Relaxed structures from a DFT study of the Ga vacancy at the threading screw (c-type) dislocation in GaN (P63mc)

They can include metastable forms and reference structures, such as a clean host or a free molecule. Learned potentials proposed many of the starting structures, and made any amorphous part.

The defect in the dipole's cell (Ga335N336, charge -2), relaxed in r2SCAN:
671
Lattice="17.5781 -19.2567 2.5678 20.6375 19.2567 -2.5087 0 0 10.3674" pbc="T T T"
N 15.382 13.294 -1.371
N 16.97 10.531 -1.329
N 23.315 10.556 -1.303
N 24.888 13.331 -1.288
N 20.14 10.55 -1.238
N 18.538 13.315 -1.172
N 21.713 13.324 -1.151
N 23.275 16.096 -0.981
Ga 13.757 8.696 -0.911
Ga 26.528 8.724 -0.898
N 20.096 16.088 -0.928
Ga 15.349 11.452 -0.786
Ga 15.358 5.946 -0.659
Ga 24.963 5.952 -0.699
Ga 16.951 8.7 -0.68
Ga 23.344 8.714 -0.674
Ga 24.924 11.476 -0.733
Ga 20.147 8.712 -0.599
Ga 18.535 11.461 -0.609
Ga 21.731 11.467 -0.593
Ga 16.924 14.213 -0.55
Ga 18.562 5.956 -0.515
Ga 21.763 5.962 -0.526
Ga 23.311 14.224 -0.503
Ga 23.394 3.212 -0.377
Ga 20.115 14.216 -0.445
Ga 16.978 3.208 -0.335
Ga 20.185 3.212 -0.295
N 4.232 3.236 -0.243
Ga 18.492 16.961 -0.216
Ga 21.682 16.967 -0.211
Ga 12.204 0.464 0.021
Ga 15.405 0.467 -0.013
Ga 18.609 0.467 -0.009
Ga 21.826 0.472 -0.016
N 32.795 3.236 0.021
N 7.484 3.226 0.059
N 9.258 0.384 0.235
Ga 2.613 2.286 0.242
Ga 23.434 -2.262 0.356
Ga 5.816 2.286 0.357
Ga 34.418 2.263 0.409
N 28.311 -3.195 0.521
Ga 13.834 -2.279 0.479
N 9.05 5.947 0.503
N 31.233 5.988 0.471
Ga 26.655 -2.227 0.579
N 29.589 3.268 0.622
Ga 31.228 2.263 0.677
N 10.623 8.699 0.7
N 29.656 8.742 0.729
Ga 25.007 -5.005 0.775
N 8.945 -3.14 0.776
N 10.738 3.213 0.804
N 7.425 -5.92 0.919
Ga 12.246 -5.016 0.906
Ga 10.633 -2.239 0.936
Ga 9.047 2.385 0.867
Ga 7.391 5.029 0.874
Ga 32.862 5.023 0.855
N 28.069 5.981 0.911
N 12.228 5.941 0.972
N 13.8 8.694 1.045
Ga 10.65 -7.764 1.139
Ga 26.575 -7.782 1.085
N 26.487 8.738 1.058
Ga 28.168 -5.006 1.204
N 31.408 -3.186 1.17
Ga 8.988 7.777 1.152
N 15.394 11.44 1.168
N 24.896 11.5 1.223
N 5.802 -3.16 1.319
N 26.548 3.142 1.291
Ga 29.713 5.039 1.31
N 15.385 5.918 1.298
N 24.929 5.94 1.257
N 16.973 8.686 1.275
N 23.325 8.715 1.281
N 18.554 11.467 1.346
Ga 9.06 -4.979 1.362
N 13.814 3.135 1.436
Ga 10.586 5.023 1.389
N 18.57 5.929 1.44
N 21.752 5.94 1.429
N 20.149 8.704 1.356
N 21.726 11.48 1.361
N 16.967 14.231 1.406
Ga 7.475 -7.767 1.495
Ga 29.746 -7.792 1.458
Ga 29.787 -2.224 1.548
N 28.446 0.288 1.489
Ga 12.168 7.784 1.54
Ga 28.115 7.807 1.534
N 20.128 14.24 1.509
N 23.299 14.255 1.453
N 34.506 -3.168 1.552
N 16.993 3.162 1.623
N 23.372 3.168 1.579
Ga 31.332 -5.035 1.704
N 7.155 -0.367 1.669
Ga 28.184 2.211 1.727
N 20.183 3.172 1.661
Ga 13.758 10.535 1.658
Ga 26.52 10.567 1.711
N 18.525 16.998 1.74
N 21.693 17.004 1.744
Ga 5.868 -5.028 1.786
N 4.147 -0.388 1.814
Ga 26.56 5.022 1.778
Ga 15.354 7.78 1.842
Ga 24.943 7.795 1.833
Ga 7.387 -2.249 1.891
N 0.996 -0.406 1.868
N 32.85 -0.377 1.912
N 36.031 -0.406 1.946
N 15.429 0.393 1.944
N 18.614 0.414 1.947
N 21.815 0.415 1.94
N 25.042 0.386 1.882
Ga 13.761 5.025 1.867
Ga 16.951 10.527 1.902
Ga 23.334 10.555 1.925
Ga 15.36 13.259 1.864
Ga 24.92 13.321 1.939
N 12.258 0.286 1.977
Ga 18.554 7.787 1.995
Ga 21.75 7.797 1.992
Ga 20.139 10.546 1.992
N 29.628 -0.338 2.092
Ga 12.239 2.219 2.053
Ga 16.965 5.038 2.091
Ga 20.166 5.044 2.148
Ga 23.365 5.043 2.057
Ga 18.529 13.293 2.058
Ga 21.723 13.304 2.077
Ga 4.233 -2.277 2.194
N 20.226 -2.329 2.246
Ga 32.887 -2.293 2.19
Ga 24.988 2.287 2.223
N 2.604 2.351 2.198
Ga 23.303 16.061 2.246
N 15.371 -16.034 2.325
N 18.588 -16.028 2.263
N 17.029 -2.336 2.271
N 23.434 -2.334 2.314
Ga 8.802 0.347 2.313
Ga 15.397 2.287 2.311
N 5.793 2.38 2.308
Ga 20.103 16.047 2.3
N 13.845 -2.36 2.431
Ga 18.589 2.297 2.382
Ga 21.787 2.299 2.366
N 34.421 2.338 2.372
N 16.991 -13.292 2.51
N 20.203 -13.288 2.516
N 18.621 -5.07 2.479
N 21.821 -5.066 2.524
N 18.605 -10.55 2.609
N 17.013 -7.811 2.629
N 20.215 -7.808 2.614
N 15.425 -5.077 2.581
N 26.674 -2.36 2.567
Ga 2.578 0.461 2.599
Ga 5.705 0.474 2.589
N 13.785 -13.284 2.659
N 23.419 -13.293 2.695
N 15.402 -10.549 2.686
N 21.813 -10.549 2.686
N 25.021 -5.057 2.73
Ga 17.025 -0.452 2.69
Ga 26.629 -0.45 2.687
Ga 20.215 -0.447 2.681
Ga 23.419 -0.442 2.684
Ga 34.44 0.434 2.724
Ga 31.343 0.528 2.725
Ga 37.621 0.451 2.685
N 31.212 2.413 2.663
Ga 16.986 -16.977 2.818
N 13.815 -7.809 2.794
N 23.417 -7.803 2.754
Ga 13.856 -0.458 2.751
N 8.957 2.271 2.823
N 7.419 5.06 2.828
N 32.84 5.076 2.813
N 25.015 -10.555 2.919
N 12.203 -10.526 2.909
N 12.234 -5.085 2.859
N 10.68 -2.418 2.897
N 26.605 -7.806 3.041
Ga 18.631 -3.199 2.968
Ga 21.824 -3.189 2.997
Ga 4.189 3.21 2.982
Ga 15.403 -14.232 3.134
Ga 18.595 -14.225 3.068
N 10.61 -7.763 3.096
Ga 15.454 -3.206 3.063
Ga 10.72 -0.53 3.107
N 9.033 7.767 3.111
Ga 21.785 -14.223 3.152
Ga 17.011 -11.473 3.24
Ga 20.199 -11.468 3.243
Ga 17.034 -5.958 3.2
Ga 20.218 -5.95 3.176
N 28.208 -5.081 3.16
Ga 25.027 -3.167 3.164
Ga 15.431 -8.718 3.341
Ga 18.616 -8.713 3.256
Ga 21.801 -8.707 3.322
Ga 23.403 -5.941 3.303
N 9.006 -4.987 3.323
Ga 7.371 3.178 3.272
Ga 32.85 3.194 3.251
N 29.635 5.029 3.27
Ga 13.824 -11.469 3.389
Ga 23.384 -11.47 3.405
N 29.79 -7.806 3.415
Ga 13.857 -5.968 3.382
Ga 12.305 -3.234 3.363
N 10.63 4.975 3.351
Ga 24.979 -8.713 3.54
N 7.43 -7.748 3.452
N 29.94 -2.515 3.497
N 12.209 7.754 3.498
N 28.07 7.797 3.491
Ga 12.24 -8.697 3.569
Ga 26.565 -5.956 3.613
N 13.79 10.532 3.614
Ga 10.651 -11.457 3.677
Ga 10.654 -5.927 3.725
N 31.416 -5.091 3.659
N 5.836 -4.977 3.745
Ga 28.205 -3.249 3.72
N 27.982 2.188 3.714
N 26.478 5.019 3.737
Ga 8.98 5.925 3.727
Ga 31.285 5.945 3.697
N 26.485 10.567 3.668
Ga 29.645 3.178 3.847
N 13.804 4.987 3.825
N 15.382 7.765 3.798
N 24.904 7.794 3.789
N 15.36 13.316 3.816
Ga 9.062 -8.688 3.897
Ga 28.154 -8.716 3.877
N 7.419 -2.17 3.851
N 18.558 7.781 3.949
N 21.731 7.793 3.947
Ga 10.576 8.701 3.927
N 16.962 10.541 3.856
N 20.134 10.556 3.946
N 23.311 10.561 3.88
N 24.885 13.333 3.896
Ga 9.075 -3.16 3.981
N 12.249 2.179 3.998
Ga 10.571 3.141 3.998
N 16.978 5.012 4.046
N 23.319 5.032 4.012
Ga 29.702 8.722 3.956
N 18.527 13.324 4.014
N 21.707 13.328 4.033
Ga 29.751 -5.972 4.054
Ga 7.472 -5.925 4.146
N 32.962 -2.26 4.143
N 20.153 5.025 4.102
Ga 28.114 5.963 4.137
N 4.239 -2.232 4.151
Ga 29.715 -0.754 4.156
N 24.888 2.264 4.178
Ga 12.16 5.933 4.199
N 23.27 16.098 4.204
N 15.396 2.248 4.265
N 18.574 2.264 4.337
N 21.744 2.27 4.321
Ga 13.754 8.703 4.272
Ga 26.525 8.726 4.287
N 20.084 16.094 4.257
Ga 15.339 11.467 4.399
Ga 31.37 -3.308 4.454
Ga 5.883 -3.172 4.544
N 5.833 0.533 4.523
Ga 26.536 3.217 4.507
Ga 15.354 5.95 4.524
Ga 24.942 5.97 4.484
Ga 16.945 8.707 4.504
Ga 23.337 8.722 4.509
Ga 24.921 11.478 4.451
N 16.988 -0.489 4.646
N 20.17 -0.484 4.636
N 23.32 -0.488 4.637
N 26.391 -0.499 4.641
N 2.621 0.499 4.554
N 37.638 0.488 4.642
Ga 20.141 8.718 4.585
Ga 18.529 11.468 4.576
Ga 21.727 11.472 4.591
Ga 16.908 14.228 4.637
N 13.783 -0.506 4.708
N 31.262 0.41 4.695
N 34.446 0.473 4.685
Ga 13.754 3.199 4.657
Ga 18.554 5.962 4.668
Ga 21.749 5.972 4.657
Ga 20.107 14.221 4.74
Ga 23.307 14.226 4.682
N 16.987 -16.918 4.776
Ga 34.493 -3.219 4.78
Ga 16.968 3.212 4.849
Ga 23.35 3.232 4.805
N 18.607 -3.227 4.923
Ga 7.496 -0.402 4.907
Ga 27.994 0.486 4.889
N 4.234 3.238 4.94
Ga 20.164 3.22 4.888
N 18.595 -14.177 5.022
N 15.399 -3.23 5.019
N 21.809 -3.226 4.953
Ga 4.238 -0.447 5.047
Ga 18.471 16.967 4.973
Ga 21.674 16.969 4.974
N 15.395 -14.183 5.09
N 21.794 -14.168 5.106
N 20.217 -5.966 5.13
N 25.012 -3.227 5.121
Ga 1.026 -0.459 5.098
N 10.462 -0.404 5.09
Ga 24.889 0.502 5.128
N 17.003 -11.444 5.195
N 20.206 -11.44 5.196
N 18.611 -8.705 5.209
N 17.01 -5.966 5.155
Ga 32.835 -0.501 5.162
Ga 36.043 -0.473 5.182
Ga 12.2 0.464 5.205
Ga 15.395 0.468 5.171
Ga 18.584 0.469 5.175
Ga 21.756 0.476 5.17
N 7.485 3.227 5.243
N 32.787 3.198 5.21
N 13.801 -11.442 5.345
N 15.405 -8.704 5.296
N 21.817 -8.706 5.276
N 13.798 -5.958 5.339
N 23.423 -5.967 5.26
N 12.169 -3.201 5.327
N 23.41 -11.451 5.359
N 9.257 0.384 5.419
Ga 2.616 2.287 5.426
Ga 15.392 -16.064 5.548
Ga 18.583 -16.053 5.49
N 12.199 -8.696 5.526
N 25.019 -8.719 5.497
Ga 17.016 -2.282 5.5
Ga 20.206 -2.279 5.474
Ga 23.391 -2.267 5.541
Ga 5.817 2.286 5.542
N 10.607 -11.457 5.635
N 26.623 -5.959 5.571
Ga 34.435 2.254 5.594
Ga 17.001 -13.306 5.739
Ga 20.186 -13.298 5.745
N 10.589 -5.928 5.685
Ga 18.617 -5.034 5.708
N 28.241 -3.166 5.672
Ga 13.83 -2.28 5.663
N 9.051 5.949 5.687
N 31.234 5.972 5.652
Ga 18.604 -10.546 5.838
N 28.2 -8.728 5.834
Ga 20.207 -7.788 5.844
Ga 15.431 -5.035 5.811
Ga 21.805 -5.029 5.753
Ga 26.559 -2.248 5.775
N 29.589 3.198 5.803
Ga 13.821 -13.304 5.887
Ga 23.373 -13.304 5.92
Ga 15.42 -10.547 5.916
Ga 21.792 -10.544 5.915
N 9.018 -8.693 5.854
Ga 17.02 -7.791 5.859
Ga 31.248 2.177 5.883
N 10.622 8.704 5.884
N 29.658 8.736 5.912
Ga 13.833 -7.787 6.024
Ga 23.394 -7.785 5.983
N 29.785 -5.948 6.009
Ga 24.985 -5.016 5.96
N 8.943 -3.141 5.96
N 10.737 3.214 5.987
Ga 32.86 5.001 6.039
Ga 24.98 -10.553 6.146
Ga 12.236 -10.542 6.136
N 7.424 -5.92 6.103
Ga 12.244 -5.018 6.09
Ga 10.632 -2.24 6.121
Ga 9.048 2.385 6.052
Ga 7.392 5.03 6.058
N 28.07 5.968 6.091
N 12.227 5.944 6.156
N 13.797 8.7 6.229
N 26.489 8.735 6.242
Ga 10.649 -7.765 6.323
Ga 26.572 -7.778 6.269
Ga 8.988 7.779 6.336
Ga 28.15 -4.973 6.388
N 31.328 -3.129 6.377
N 24.914 5.958 6.441
N 15.389 11.454 6.352
N 24.896 11.5 6.407
Ga 9.058 -4.979 6.546
N 5.799 -3.159 6.503
N 26.495 3.189 6.472
Ga 29.719 5.015 6.47
N 15.382 5.921 6.481
N 16.97 8.692 6.459
N 20.145 8.71 6.539
N 23.32 8.722 6.465
N 18.549 11.475 6.53
N 21.723 11.484 6.545
Ga 29.739 -7.779 6.642
N 13.812 3.136 6.619
Ga 10.586 5.024 6.573
N 18.565 5.933 6.624
N 21.744 5.947 6.613
N 16.957 14.251 6.591
N 23.297 14.257 6.637
Ga 7.474 -7.767 6.679
N 34.474 -3.149 6.739
Ga 12.168 7.788 6.723
Ga 28.119 7.8 6.716
N 20.123 14.246 6.693
N 28.079 0.429 6.838
N 16.988 3.164 6.807
N 20.172 3.176 6.845
N 23.348 3.183 6.763
Ga 13.756 10.543 6.84
Ga 31.303 -5.002 6.9
Ga 29.687 -2.116 6.873
N 7.153 -0.367 6.853
Ga 26.521 10.566 6.895
N 18.509 17.006 6.925
N 21.686 17.005 6.929
Ga 5.867 -5.027 6.97
N 4.143 -0.387 6.999
Ga 28.135 2.339 6.979
Ga 26.541 5.052 6.971
Ga 15.352 7.784 7.025
Ga 24.938 7.806 7.02
Ga 15.348 13.279 7.043
Ga 7.385 -2.249 7.076
N 0.986 -0.404 7.055
N 35.998 -0.4 7.141
N 32.728 -0.34 7.141
N 15.424 0.393 7.128
N 18.602 0.416 7.133
N 21.784 0.42 7.129
N 24.952 0.417 7.087
Ga 13.76 5.027 7.05
Ga 16.946 10.535 7.084
Ga 23.331 10.56 7.109
Ga 24.918 13.322 7.122
N 12.255 0.287 7.162
Ga 12.238 2.219 7.237
Ga 23.355 5.054 7.245
Ga 18.551 7.791 7.179
Ga 21.746 7.803 7.177
Ga 20.135 10.551 7.176
Ga 18.52 13.303 7.24
Ga 16.962 5.04 7.275
Ga 20.161 5.048 7.333
Ga 21.718 13.308 7.261
N 18.593 -16.026 7.446
Ga 4.229 -2.277 7.378
N 20.214 -2.328 7.431
Ga 32.84 -2.261 7.387
Ga 24.961 2.311 7.418
N 2.603 2.351 7.382
Ga 23.299 16.063 7.429
N 15.378 -16.034 7.505
N 17.024 -2.337 7.456
N 23.409 -2.327 7.5
N 29.217 -0.223 7.496
Ga 8.8 0.346 7.497
Ga 15.395 2.288 7.495
N 34.426 2.34 7.55
N 5.793 2.38 7.491
Ga 20.091 16.055 7.483
N 13.842 -2.361 7.615
Ga 18.584 2.298 7.567
Ga 21.776 2.304 7.552
N 16.991 -13.292 7.694
N 20.203 -13.287 7.7
N 18.618 -5.072 7.663
N 21.815 -5.066 7.708
N 26.616 -2.325 7.737
N 13.781 -13.295 7.844
N 18.605 -10.551 7.792
N 17.011 -7.813 7.813
N 20.214 -7.809 7.798
N 15.423 -5.079 7.765
Ga 2.571 0.461 7.784
Ga 5.702 0.474 7.774
N 23.419 -13.292 7.878
N 15.399 -10.553 7.87
N 21.813 -10.548 7.87
N 23.415 -7.802 7.938
N 25.01 -5.051 7.917
Ga 13.853 -0.458 7.936
Ga 17.02 -0.452 7.876
Ga 20.202 -0.446 7.869
Ga 23.388 -0.435 7.882
Ga 26.563 -0.414 7.874
Ga 34.364 0.438 7.913
Ga 37.6 0.451 7.872
N 31.222 2.357 7.854
Ga 16.994 -16.977 8.002
N 13.814 -7.811 7.978
N 12.233 -5.086 8.043
N 8.957 2.271 8.007
N 7.419 5.059 8.011
N 32.841 5.064 7.993
N 25.016 -10.552 8.103
N 12.201 -10.532 8.092
N 10.678 -2.419 8.081
Ga 31.046 0.447 8.095
N 26.604 -7.796 8.226
Ga 15.451 -3.207 8.247
Ga 18.626 -3.2 8.153
Ga 21.814 -3.19 8.181
Ga 4.189 3.21 8.166
Ga 15.405 -14.234 8.319
Ga 18.597 -14.225 8.252
Ga 21.786 -14.222 8.336
N 10.609 -7.766 8.28
N 28.196 -5.043 8.347
Ga 25.015 -3.161 8.348
Ga 10.718 -0.531 8.291
N 9.033 7.765 8.294
Ga 17.011 -11.474 8.424
Ga 20.199 -11.467 8.427
Ga 18.615 -8.713 8.44
Ga 17.032 -5.96 8.384
Ga 20.215 -5.951 8.36
Ga 32.849 3.171 8.422
N 29.657 5.058 8.428
Ga 15.43 -8.72 8.525
Ga 21.801 -8.707 8.506
Ga 23.399 -5.94 8.489
N 9.006 -4.988 8.507
Ga 12.303 -3.235 8.547
Ga 7.371 3.178 8.456
N 10.631 4.974 8.535
Ga 13.822 -11.476 8.573
Ga 23.385 -11.468 8.588
N 29.786 -7.791 8.599
N 7.431 -7.75 8.636
Ga 13.855 -5.969 8.565
Ga 24.98 -8.709 8.723
N 29.893 -2.362 8.74
N 12.211 7.751 8.682
N 28.075 7.797 8.673
Ga 12.239 -8.701 8.752
Ga 26.567 -5.941 8.792
N 31.405 -5.059 8.843
N 13.797 10.523 8.796
Ga 10.651 -11.466 8.86
Ga 10.653 -5.929 8.909
N 5.836 -4.977 8.929
Ga 28.249 -3.19 8.916
N 28.125 2.202 8.922
N 26.508 4.997 8.929
Ga 8.981 5.924 8.911
Ga 31.299 5.959 8.879
N 26.487 10.565 8.851
N 7.418 -2.171 9.035
Ga 29.723 3.234 9.028
N 13.807 4.985 9.009
N 15.386 7.761 8.981
N 24.912 7.783 8.975
Ga 9.062 -8.692 9.081
Ga 28.154 -8.709 9.06
N 18.564 7.775 9.133
N 21.738 7.785 9.131
Ga 10.577 8.698 9.111
Ga 29.705 8.724 9.139
Ga 29.745 -5.95 9.231
Ga 9.073 -3.161 9.164
N 12.253 2.179 9.183
Ga 10.574 3.14 9.183
N 16.984 5.009 9.231
N 23.337 5.02 9.198
Ga 7.472 -5.926 9.329
N 4.236 -2.231 9.335
N 32.937 -2.214 9.333
N 20.163 5.019 9.287
Ga 28.129 5.964 9.322
N 15.403 2.247 9.45
N 24.955 2.259 9.368
Ga 12.162 5.93 9.382
N 18.589 2.262 9.522
N 21.776 2.266 9.507
Ga 31.31 -3.233 9.589
Ga 5.881 -3.172 9.727
N 2.612 0.498 9.738
N 5.83 0.532 9.707
Ga 26.622 3.173 9.701
N 17.005 -0.487 9.832
N 20.214 -0.479 9.825
N 23.438 -0.472 9.838
N 26.724 -0.442 9.82
Ga 28.602 0.333 9.782
N 37.613 0.488 9.827
Ga 13.759 3.197 9.842
N 13.79 -0.505 9.892
N 34.371 0.487 9.868
N 16.986 -16.918 9.959
Ga 34.464 -3.194 9.961
N 31.01 0.515 10.038
N 18.621 -3.222 10.108
N 21.838 -3.216 10.139
Ga 7.495 -0.402 10.09
N 18.596 -14.177 10.207
N 15.406 -3.227 10.204
Ga 4.233 -0.447 10.23
N 15.397 -14.185 10.275
N 21.795 -14.168 10.29
N 17.014 -5.964 10.339
N 20.225 -5.96 10.315
N 25.075 -3.201 10.315
Ga 1.011 -0.457 10.279
N 10.464 -0.403 10.274
Ga 32.688 -0.447 10.316
Ga 25.091 0.477 10.284
N 17.004 -11.444 10.378
N 20.207 -11.439 10.38
N 18.614 -8.703 10.393
N 23.438 -5.957 10.446
Ga 35.995 -0.461 10.351
N 23.411 -11.45 10.543
N 13.802 -11.445 10.528
N 15.407 -8.703 10.48
N 21.821 -8.702 10.461
N 13.801 -5.956 10.522
N 12.172 -3.199 10.51
Ga 15.391 -16.068 10.733
Ga 18.582 -16.055 10.674
N 12.202 -8.692 10.708
N 25.021 -8.719 10.68
Ga 17.025 -2.281 10.684
Ga 20.225 -2.277 10.658
N 10.614 -11.448 10.816
N 26.636 -5.962 10.753
Ga 17.001 -13.306 10.923
Ga 20.187 -13.298 10.929
N 10.591 -5.927 10.868
Ga 18.623 -5.031 10.892
Ga 21.817 -5.023 10.937
Ga 18.606 -10.545 11.022
N 9.02 -8.691 11.037
N 28.203 -8.732 11.018
Ga 17.022 -7.789 11.043
Ga 20.211 -7.784 11.028
Ga 15.434 -5.033 10.995
Ga 13.82 -13.31 11.068
Ga 23.374 -13.304 11.104
Ga 15.421 -10.548 11.099
Ga 21.794 -10.542 11.098
Ga 13.836 -7.785 11.208
Ga 23.4 -7.78 11.166
N 29.804 -5.967 11.19
Ga 24.981 -10.553 11.33
Ga 12.241 -10.537 11.32
